Relaxed structures: amorphous Pb50Ba20Bi10Te20 oxide

A learned potential made each cell by melting and quenching, and DFT then relaxed it at 0 K.

A cell of the glass, with its volume free (Ba9Bi4O55Pb22Te9), relaxed in r2SCAN+rVV10:
99
Lattice="12.871 0 0 0 12.871 0 0 0 12.871" pbc="T T T"
O 9.867 7.751 0.172
Pb 12.231 1.54 0.68
Ba 9.004 3.679 0.778
O 3.542 7.114 0.945
O 7.626 9.585 0.939
Pb 1.641 6.032 1.014
Pb 6.788 11.455 1.595
O 1.27 1.294 1.735
O 11.293 12.723 1.845
Pb 4.817 5.643 1.993
Pb 3.157 2.256 2.147
O 11.018 2.659 2.135
O 2.837 4.518 2.186
Pb 10.28 10.235 2.329
O 8.658 5.46 2.435
Ba 11.114 6.521 2.443
Pb 7.598 7.413 2.38
Pb 4.212 8.942 2.455
O 12.52 9.492 2.833
Ba 0.726 11.896 2.942
O 1.032 6.797 3.021
O 8.453 11.861 2.98
O 9.366 8.337 3.295
Bi 10.11 0.565 3.439
O 4.322 7.046 3.739
O 2.69 10.043 3.706
Te 12.387 3.289 3.775
O 10.959 4.426 4.19
O 2.6 2.616 4.291
Bi 0.73 8.485 4.266
O 10.761 11.559 4.363
O 12.001 1.532 4.473
O 5.776 9.352 4.54
O 6.965 6.763 4.633
Ba 2.387 5.296 4.818
Ba 8.47 4.548 4.884
O 11.833 7.427 4.932
O 2.097 12.743 4.935
Pb 4.038 11.371 5.003
Ba 7.847 10.945 5.445
O 0.337 3.785 5.476
Te 5.625 7.721 5.487
Pb 9.921 8.317 5.52
Te 2.109 1.561 5.773
Pb 11.776 11.72 6.301
O 3.868 1.514 6.407
O 9.345 6.365 6.371
O 10.203 0.422 6.649
Te 5.432 3.458 6.676
Ba 11.73 5.536 6.735
O 9.927 3.258 6.828
O 3.908 4.516 6.804
O 6.871 8.402 6.925
O 6.677 4.874 7.021
O 3.576 10.824 7.087
Te 11.144 1.964 7.292
O 10.303 10.393 7.371
O 6.802 12.017 7.393
O 1.409 6.064 7.885
Pb 7.892 6.637 8.016
Bi 1.791 10.566 8.166
O 11.745 8.124 8.336
O 5.515 2.733 8.386
Pb 1.488 3.749 8.419
O 1.609 12.68 8.437
Ba 4.425 0.2 8.54
Pb 8.068 0.586 8.464
Pb 3.907 6.238 8.727
Te 10.875 9.662 9.031
O 10.651 1.688 9.095
O 12.273 4.645 9.205
Ba 6.782 10.166 9.21
O 12.348 10.731 9.38
Pb 0.384 6.75 9.688
O 8.896 11.777 9.729
Pb 7.027 3.909 9.864
O 2.91 4.609 9.912
O 5.833 5.821 10.044
O 2.562 8.072 10.021
O 2.915 10.819 10.061
O 6.317 0.168 10.301
O 0.586 2.32 10.272
Bi 1.266 0.358 10.5
Pb 11.456 3.217 10.607
O 3.163 1.193 10.65
O 7.976 8.345 10.771
O 5.025 9.12 10.912
Te 3.217 9.322 11.218
O 5.704 2.848 11.35
Pb 9.693 12.849 11.423
Pb 3.437 3.223 11.543
O 8.179 1.879 11.623
Te 9.982 6.471 11.667
Pb 6.381 7.103 11.767
Te 6.501 1.028 11.94
O 8.353 5.55 11.854
Pb 9 9.723 12.161
O 7.738 12.371 12.617
O 10.962 5.279 12.73

A cell of the glass, with its volume free (Ba9Bi4O55Pb22Te9), relaxed in r2SCAN+rVV10:
99
Lattice="12.7009 0 0 0 12.7009 0 0 0 12.7009" pbc="T T T"
O 10.882 6.688 0.103
O 4.089 10.122 0.067
Pb 9.69 8.606 0.348
Ba 3.906 4.349 0.412
O 1.124 11.654 0.435
O 6.762 11.977 0.424
O 5.092 1.975 1.009
O 5.201 7.326 1.015
O 2.298 2.091 1.127
Ba 11.08 12.182 1.052
Pb 6.97 6.114 1.191
Pb 10.334 5.057 1.519
O 12.513 4.505 1.589
Pb 2.544 10.354 1.589
Pb 7.366 1.198 1.684
Pb 0.878 6.441 1.756
O 8.188 7.869 1.79
Ba 6.267 9.713 1.816
O 3.927 12.117 1.949
O 10.863 9.695 1.952
Pb 0.341 2.391 2.149
O 9.599 0.787 2.533
Bi 3.73 1.474 2.543
O 2.721 5.278 2.812
Pb 4.169 7.321 3.386
O 6.081 6.177 3.592
O 1.706 2.78 3.796
O 8.157 10.343 3.775
Bi 10.38 10.418 3.871
Pb 6.984 4.201 4.139
Pb 10.086 1.878 4.36
Pb 1.54 11.942 4.531
Te 2.617 4.505 4.574
Ba 8.013 7.757 4.569
O 5.445 9.174 4.66
Bi 7.411 12.161 4.72
O 12.065 0.834 4.778
Pb 0.282 8.367 4.804
O 10.574 8.584 4.919
O 12.597 10.588 4.86
O 8.706 5.222 5.011
O 0.949 5.004 5.189
O 3.361 6.282 5.307
O 2.75 10.057 5.265
O 9.209 0.152 5.581
Te 4.586 10.515 5.671
O 6.649 1.738 5.792
Pb 0.825 2.135 6.089
O 5.894 4.316 6.192
O 6.842 11.217 6.485
Pb 11.563 12.187 6.519
Te 5.201 2.582 6.648
O 1.194 12.516 6.651
O 0.198 8.349 6.976
Bi 8.975 5.258 7.112
Pb 4.634 6.057 7.121
O 8.01 7.107 7.25
O 11.471 2.021 7.265
O 10.843 6.208 7.276
O 4.472 9.744 7.368
Pb 10.725 8.41 7.458
O 3.335 4.36 7.605
Ba 0.762 5.794 7.714
Ba 1.827 10.106 7.993
Ba 8.025 0.725 8.074
Ba 6.979 9.25 8.151
O 5.862 2.453 8.376
O 0.624 3.401 8.845
Te 11.972 1.904 9.095
Pb 2.842 2.772 9.088
O 10.315 0.71 9.28
O 8.468 10.987 9.505
O 1.811 8.018 9.741
O 5.832 7.575 9.877
O 11.607 8.425 9.875
O 10.927 3.228 9.979
O 8.25 2.932 10.077
Pb 10.731 11.371 10.074
Te 6.863 6.054 10.202
O 1.215 11.219 10.304
O 12.698 6.04 10.399
O 6.787 0.155 10.498
Pb 10.274 5.899 10.662
O 2.867 3.997 10.832
Te 0.354 7.845 10.902
Pb 6.172 2.467 10.951
Te 7.588 11.33 11.251
Te 9.506 2.438 11.403
O 5.715 5.165 11.37
O 8.009 6.794 11.486
Te 1.248 12.62 11.506
O 12.132 0.369 11.564
Pb 0.789 4.217 11.561
Ba 3.886 7.779 11.582
O 9.27 11.892 11.903
O 9.907 4.14 12.178
Pb 4.585 12.375 12.439
O 7.882 2.351 12.579
O 1.913 6.071 12.59

A cell of the glass, with its volume free (Ba9Bi4O55Pb22Te9), relaxed in r2SCAN+rVV10:
99
Lattice="12.6484 0 0 0 12.6484 0 0 0 12.6484" pbc="T T T"
Pb 9.139 1.392 0.086
Te 5.949 2.831 0.072
O 6.48 8.413 0.314
O 6.72 0.996 0.748
O 10.879 10.373 1.096
O 3.59 5.008 1.153
Pb 12.508 8.902 1.284
Te 3.452 0.121 1.625
O 2.154 1.839 1.597
O 6.491 3.666 1.649
O 7.638 10.858 1.552
Pb 5.654 5.909 1.759
Pb 1.897 6.312 1.925
O 4.898 11.418 1.998
Pb 6.24 9.2 2.266
Pb 9.863 6.415 2.659
Pb 6.593 0.118 2.835
O 2.225 11.963 2.797
O 4.403 1.115 2.936
O 3.644 7.46 2.887
O 8.194 7.889 3.017
O 11.239 2.939 3.141
Pb 3.228 3.279 3.126
O 11.243 8.021 3.194
Ba 0.099 0.748 3.253
Ba 9.572 10.335 3.313
Bi 2.804 9.411 3.403
Te 9.522 2.42 3.588
O 1.717 5.121 3.726
O 9.871 0.6 3.942
O 5.985 5.755 4.105
O 1.67 2.339 4.579
O 1.539 8.346 4.726
O 9.254 5.973 4.798
O 11.701 10.387 4.886
Pb 0.294 4.015 5.007
Bi 7.4 7.053 4.984
O 3.825 10.081 5.141
Pb 6.239 3.681 5.247
Ba 3.218 0.115 5.307
Pb 12.123 8.101 5.258
O 9.383 2.856 5.439
Ba 3.357 6.428 5.407
O 5.844 12.269 5.481
Te 6.192 10.43 5.63
O 8.088 10.692 5.574
O 0.484 12.586 5.836
O 4.451 4.276 6.3
Ba 8.318 0.535 6.401
Te 11.76 11.481 6.419
O 7.286 5.327 6.564
O 1.644 4.68 6.75
Pb 9.441 4.778 6.732
O 6.741 2.43 7.361
Pb 3.057 3.165 7.545
O 0.044 10.332 7.531
O 5.973 10.407 7.525
Ba 3.182 9.376 7.613
O 1.594 7.268 7.842
O 3.386 12.113 7.779
O 5.338 7.641 7.853
Pb 7.508 8.467 8.316
Pb 5.746 5.524 8.38
Te 1.051 5.624 8.535
Pb 1.39 12.589 8.787
Pb 5.194 12.09 8.941
O 8.7 1.4 8.955
O 2.724 4.88 9.091
Te 7.194 2.473 9.194
O 8.109 4.126 9.243
O 11.314 0.28 9.391
Te 11.201 2.145 9.49
Pb 9.034 11.407 9.539
O 1.755 10.331 9.64
O 7.151 6.764 9.815
Ba 12.392 8.812 9.814
O 0.399 2.48 9.863
O 7.457 9.677 10.181
O 4.267 10.545 10.21
O 0.871 6.442 10.372
O 10.547 10.287 10.679
Ba 5.311 8.254 10.886
O 2.267 12.596 11.052
O 10.612 2.399 11.245
Pb 7.951 5.268 11.251
Te 2.525 10.745 11.321
O 3.167 2.876 11.356
O 8.595 12.247 11.548
Bi 3.183 4.953 11.6
O 5.746 4.653 11.735
Pb 11.927 5.519 11.683
O 7.641 2.817 11.782
O 0.673 10.344 11.989
Bi 1.3 2.247 12.071
Pb 11.52 11.725 12.055
Pb 6.554 11.551 12.304
O 1.15 4.412 12.442
Ba 9.035 8.966 12.352
O 11.487 7.569 12.457

A cell of the glass, with its volume free (Ba8Bi6O55Pb22Te8), relaxed in r2SCAN+rVV10:
99
Lattice="12.6841 0 0 0 12.6841 0 0 0 12.6841" pbc="T T T"
Te 2.528 3.856 0.107
Pb 10.59 7.13 0.583
O 6.764 4.144 0.717
Bi 7.205 8.609 0.652
O 4.33 9.456 0.664
O 4.969 12.5 1.132
Ba 3.462 7.111 1.302
Ba 9.245 3.298 1.401
O 1.264 3.422 1.443
O 8.543 7.116 1.398
Bi 3.411 11.132 1.405
Pb 0.151 1.427 1.463
O 8.22 10.221 1.6
Bi 7.325 12.52 1.629
O 3.779 4.453 1.666
Pb 10.458 10.736 1.738
O 9.416 0.482 2.099
O 10.719 5.491 2.069
Pb 4.433 1.89 2.159
O 6.704 1.793 2.376
O 1.066 6.771 2.422
O 11.038 8.5 2.354
Pb 6.379 5.52 2.482
Pb 0.498 8.822 2.714
O 11.45 2.344 2.923
Pb 12.601 4.959 3.19
O 12.084 12.2 3.331
O 8.158 4.538 3.572
Pb 9.472 6.57 3.65
O 7.061 11.832 3.695
O 4.127 6.667 3.795
O 5.458 3.964 3.927
Pb 3.299 4.665 3.9
O 9.697 10.806 3.891
Bi 10.476 0.749 3.97
Te 7.885 10.178 4.145
Pb 7.127 2.613 4.429
O 11.217 5.79 4.996
O 0.422 8.941 4.98
Pb 0.845 12.219 4.998
Ba 3.267 8.479 5.312
O 5.629 9.58 5.324
Bi 11.201 9.582 5.746
O 12.489 1.339 5.847
Pb 10.275 3.832 5.765
Ba 6.13 5.558 6.042
O 8.154 10.413 6.005
O 11.897 11.457 6.268
Pb 1.083 2.999 6.479
O 5.468 2.935 6.642
O 8.681 5.085 6.772
O 3.717 6.093 6.801
Pb 9.202 7.212 6.968
Ba 0.061 6.52 7.071
O 7.028 7.87 7.082
Te 6.271 9.638 7.09
O 11.958 3.997 7.401
O 9.407 1.622 7.459
Pb 7.61 0.435 7.635
O 2.099 7.988 7.669
Pb 11.417 0.652 7.843
O 4.623 8.908 7.848
O 11.802 8.964 7.797
Pb 1.057 10.173 8.304
Te 5.131 3.121 8.448
Te 3.445 6.926 8.442
O 1.154 2.225 8.555
O 5.885 4.816 8.685
O 6.643 2.165 9.092
Ba 8.822 3.926 9.142
O 2.092 5.681 9.143
O 9.244 6.858 9.148
O 8.177 9.703 9.14
Bi 0.199 3.762 9.655
O 12.121 6.579 9.7
Pb 10.803 8.329 9.844
O 8.1 12.437 9.804
O 11.086 2.417 9.908
Pb 7.254 7.463 9.928
O 4.602 12.462 9.928
O 0.4 11.606 9.994
O 1.605 8.988 10.308
Ba 2.334 0.768 10.479
Ba 4.332 10.078 10.622
Te 8.453 10.708 10.686
Pb 1.162 6.87 10.924
Pb 6.188 0.632 11.072
O 7.702 5.363 11.081
Te 10.38 1.337 11.301
O 1.355 3.005 11.396
O 8.832 2.309 11.524
O 6.754 10.783 11.505
O 8.443 8.641 11.614
Pb 0.528 10.391 11.738
Te 6.079 4.74 11.763
O 5.381 6.412 12.23
O 2.465 11.422 12.227
O 11.311 2.205 12.664
O 3.608 2.299 12.679

A cell of the glass, with its volume free (Ba9Bi4O55Pb22Te9), relaxed in r2SCAN+rVV10:
99
Lattice="12.5986 0 0 0 12.5986 0 0 0 12.5986" pbc="T T T"
O 1.671 3.674 0.136
Pb 9.351 3.488 0.222
O 9.862 0.968 0.348
O 5.91 9.643 0.401
O 7.824 7.566 0.465
Pb 6.213 2.264 0.611
O 1.376 7.284 0.568
Bi 2.957 0.484 0.709
Pb 0.117 2.085 0.745
Pb 6.051 6.188 0.796
Bi 6.132 11.687 0.864
O 3.858 11.256 0.996
O 11.42 3.937 1.06
Te 12.279 10.618 1.137
O 8.415 11.348 1.196
Pb 9.896 6.94 1.353
O 4.218 2.09 1.529
O 8.149 5.24 1.653
Pb 2.783 4.438 1.835
O 1.303 9.978 1.776
Te 0.956 7.494 2.395
O 11.908 11.854 2.473
O 6.251 3.621 2.7
O 0.867 5.593 2.682
Ba 7.393 9.184 2.842
Ba 9.519 0.307 2.905
O 2.779 0.249 3.044
O 8.981 2.843 2.986
O 5.665 7.178 3.035
O 2.692 7.795 3.005
O 9.775 8.366 3.048
O 5.952 11.414 3.034
O 2.002 2.886 3.236
Pb 11.788 4.114 3.28
Te 7.883 4.326 3.314
O 10.218 5.603 3.354
Ba 3.458 10.366 3.622
Pb 4.019 2.072 3.804
Bi 1.007 0.813 4.017
Te 4.534 6.656 4.433
Pb 10.037 7.203 4.875
Pb 6.476 12.308 4.982
O 1.422 11.474 5.183
O 12.15 7.595 5.28
O 5.883 5.709 5.42
O 4.567 8.25 5.398
O 7.319 10.275 5.366
O 9.67 12.259 5.563
O 2.089 1.565 5.721
Pb 12.271 9.864 5.683
O 4.549 11.653 5.881
Te 11.032 0.575 6.533
Pb 9.358 3.918 6.502
Pb 9.07 10.221 6.686
Pb 2.642 12.356 6.874
Pb 5.121 3.513 7.135
Pb 6.768 6.423 7.315
Ba 5.555 9.787 7.314
O 9.849 1.746 7.446
Te 1.3 3.044 7.455
O 7.467 4.332 7.592
Ba 0.23 6.455 7.57
O 11.308 11.789 7.714
O 0.333 9.146 7.781
O 3.021 2.6 8.04
O 10.538 4.948 7.998
O 0.292 1.58 8.099
O 4.947 5.551 8.231
O 7.741 10.844 8.231
Te 2.269 9.468 8.764
O 2.481 7.6 8.948
O 0.984 4.169 8.987
Pb 8.002 0.342 9.133
O 5.536 2.797 9.257
Pb 9.633 6.243 9.625
Pb 11.558 9.405 9.558
Ba 10.834 2.754 9.68
O 11.631 7.222 9.766
O 3.877 9.971 9.804
Pb 4.509 12.311 9.918
Te 6.76 3.969 10.086
Pb 3.88 6.155 10.075
O 9.974 0.216 10.293
O 1.177 9.754 10.282
Bi 0.346 12.531 10.278
O 2.425 0.197 10.37
O 8.087 2.735 10.464
Ba 2.955 2.785 10.678
O 0.182 1.851 11.14
O 10.267 4.847 11.15
O 5.291 7.38 11.189
Pb 7.071 8.777 11.342
O 7.62 12.15 11.342
O 5.718 3.947 11.726
Ba 0.104 5.525 11.699
O 4.638 0.796 11.833
Te 9.398 11.977 12.018
Ba 3.236 9.127 12.349
O 0.393 11.785 12.425
